Relaxed structures: Au(111) on TiO2(001) (brookite structure)

The metal film is strained to fit the substrate, and the learned potential PET-MAD placed it. DFT then relaxed the substrate's upper half and the film's two nearest planes, with the rest of the film rigid.

The interface (24 Au, 32 O and 16 Ti atoms), relaxed in r2SCAN+rVV10:
72
Lattice="5.1212 0 0 0 9.1697 0 0 0 30.3444" pbc="T T F"
O 1.985 0.072 5.5
O 0.576 4.658 5.5
O 4.757 2.095 5.736
O 2.926 6.679 5.737
Ti 3.199 1.218 6.2
Ti 4.484 5.803 6.2
Ti 0.49 3.297 6.796
Ti 2.072 7.882 6.796
O 2.233 2.518 7.031
O 0.329 7.103 7.031
O 4.106 4.498 7.357
O 3.577 9.082 7.356
O 1.58 4.518 8.391
O 0.981 9.103 8.391
O 4.853 2.433 8.517
O 2.829 7.018 8.517
Ti 3.178 3.425 8.71
Ti 4.504 8.009 8.71
Ti 0.709 1.183 9.699
Ti 1.851 5.767 9.699
O 2.379 2.114 9.786
O 0.182 6.699 9.786
O 4.18 0.09 9.997
O 3.502 4.675 9.997
O 1.619 0.096 11.115
O 0.942 4.68 11.114
O 4.914 2.125 11.317
O 2.768 6.71 11.316
Ti 3.262 1.185 11.441
Ti 4.42 5.769 11.44
Ti 0.646 3.414 12.401
Ti 1.914 7.999 12.401
O 2.317 2.458 12.546
O 0.245 7.042 12.545
O 4.146 4.496 12.736
O 3.538 9.08 12.735
O 1.526 4.495 13.826
O 1.037 9.079 13.829
O 4.868 2.477 14.087
O 2.815 7.06 14.082
Ti 3.138 3.343 14.241
Ti 4.544 7.93 14.238
Ti 0.666 1.211 15.016
Ti 1.894 5.798 15.01
O 2.281 2.112 15.301
O 0.281 6.696 15.302
O 4.372 0.075 15.519
O 3.303 4.662 15.526
Au 0.18 0.462 17.803
Au 2.685 1.922 17.798
Au 0.077 3.417 17.814
Au 2.502 5.059 17.811
Au 0.004 6.525 17.791
Au 2.587 8.019 17.808
Au 4.352 4.995 20.039
Au 4.365 8.059 20.041
Au 1.816 0.41 20.078
Au 4.35 1.932 20.074
Au 1.827 3.472 20.066
Au 1.778 6.517 20.085
Au 3.54 0.41 22.313
Au 0.979 1.939 22.313
Au 3.54 3.467 22.313
Au 0.979 4.995 22.313
Au 3.54 6.524 22.313
Au 0.979 8.052 22.313
Au 0.126 0.41 24.681
Au 2.687 1.939 24.681
Au 0.126 3.467 24.681
Au 2.687 4.995 24.681
Au 0.126 6.524 24.681
Au 2.687 8.052 24.681

The strained film alone (24 Au atoms), relaxed in r2SCAN+rVV10:
24
Lattice="5.1212 0 0 0 9.1697 0 0 0 30.3444" pbc="T T F"
Au 0.103 0.427 17.795
Au 2.64 1.939 17.792
Au 0.05 3.46 17.792
Au 2.596 5.002 17.797
Au 0.062 6.526 17.794
Au 2.633 8.049 17.793
Au 1.815 0.41 20.064
Au 4.367 1.939 20.064
Au 1.801 3.466 20.06
Au 4.36 4.995 20.056
Au 1.802 6.527 20.064
Au 4.37 8.057 20.056
Au 3.54 0.41 22.313
Au 0.979 1.939 22.313
Au 3.54 3.467 22.313
Au 0.979 4.995 22.313
Au 3.54 6.524 22.313
Au 0.979 8.052 22.313
Au 0.126 0.41 24.681
Au 2.687 1.939 24.681
Au 0.126 3.467 24.681
Au 2.687 4.995 24.681
Au 0.126 6.524 24.681
Au 2.687 8.052 24.681

The substrate's slab alone (32 O and 16 Ti atoms), relaxed in r2SCAN+rVV10:
48
Lattice="5.1212 0 0 0 9.1697 0 0 0 30.3444" pbc="T T F"
O 1.985 0.072 5.5
O 0.576 4.658 5.5
O 4.757 2.095 5.736
O 2.926 6.679 5.737
Ti 3.199 1.218 6.2
Ti 4.484 5.803 6.2
Ti 0.49 3.297 6.796
Ti 2.072 7.882 6.796
O 2.233 2.518 7.031
O 0.329 7.103 7.031
O 4.106 4.498 7.357
O 3.577 9.082 7.356
O 1.58 4.518 8.391
O 0.981 9.103 8.391
O 4.853 2.433 8.517
O 2.829 7.018 8.517
Ti 3.178 3.425 8.71
Ti 4.504 8.009 8.71
Ti 0.709 1.183 9.699
Ti 1.851 5.767 9.699
O 2.379 2.114 9.786
O 0.182 6.699 9.786
O 4.18 0.09 9.997
O 3.502 4.675 9.997
O 1.63 0.08 11.096
O 0.93 4.665 11.096
O 4.9 2.116 11.298
O 2.78 6.701 11.298
Ti 3.246 1.19 11.449
Ti 4.436 5.775 11.449
Ti 0.599 3.411 12.376
Ti 1.961 7.996 12.376
O 2.272 2.406 12.599
O 0.287 6.991 12.599
O 4.138 4.499 12.728
O 3.543 9.084 12.728
O 1.542 4.475 13.745
O 1.018 9.06 13.745
O 4.784 2.494 14.066
O 2.897 7.079 14.066
Ti 3.047 3.286 14.319
Ti 4.634 7.87 14.32
Ti 0.642 1.203 14.892
Ti 1.918 5.788 14.892
O 2.193 2.079 15.372
O 0.367 6.664 15.373
O 4.551 0.06 15.604
O 3.131 4.645 15.604

The strained film alone (24 Au atoms), relaxed in r2SCAN+rVV10:
24
Lattice="5.1212 0 0 0 9.1697 0 0 0 30.3444" pbc="T T F"
Au 0.035 0.504 18.018
Au 2.596 2.033 18.018
Au 0.035 3.561 18.018
Au 2.596 5.089 18.018
Au 0.035 6.617 18.018
Au 2.596 8.146 18.018
Au 1.784 0.506 20.281
Au 4.345 2.034 20.281
Au 1.784 3.563 20.281
Au 4.345 5.091 20.281
Au 1.784 6.619 20.281
Au 4.345 8.148 20.281
Au 3.526 0.51 22.531
Au 0.965 2.038 22.531
Au 3.526 3.566 22.531
Au 0.965 5.095 22.531
Au 3.526 6.623 22.531
Au 0.965 8.151 22.531
Au 0.112 0.51 24.898
Au 2.672 2.038 24.898
Au 0.112 3.566 24.898
Au 2.672 5.095 24.898
Au 0.112 6.623 24.898
Au 2.672 8.151 24.898
